Relaxed surfaces of RhPS (Pca21)

Miller indices refer to the conventional cell with roughly a = 5.6 Å, b = 5.6 Å, c = 5.6 Å. A slab's termination, or an adsorbate's site, needn't be the most stable one. Unless it was free, the lattice is the bulk crystal's, which may come from another functional.

A (010) slab (8 P, 8 Rh and 8 S atoms), relaxed in r2SCAN+rVV10:
24
Lattice="5.6266 0 0 0 5.646 0 0 0 24.0816" pbc="T T F"
S 5.025 0.586 7.127
S 2.212 2.237 7.127
Rh 0.03 2.846 7.898
Rh 2.844 5.623 7.898
P 3.444 3.42 8.41
P 0.631 5.049 8.41
P 3.442 0.617 9.96
P 0.629 2.206 9.96
Rh 5.612 0.045 10.557
Rh 2.799 2.778 10.557
S 5.02 3.446 11.215
S 2.207 5.023 11.215
S 5.02 0.623 12.867
S 2.207 2.2 12.867
Rh 5.612 2.868 13.525
Rh 2.799 5.601 13.525
P 3.442 3.44 14.122
P 0.629 5.029 14.122
P 3.444 0.597 15.671
P 0.631 2.226 15.671
Rh 0.03 0.023 16.184
Rh 2.844 2.8 16.184
S 5.025 3.409 16.955
S 2.212 5.06 16.955
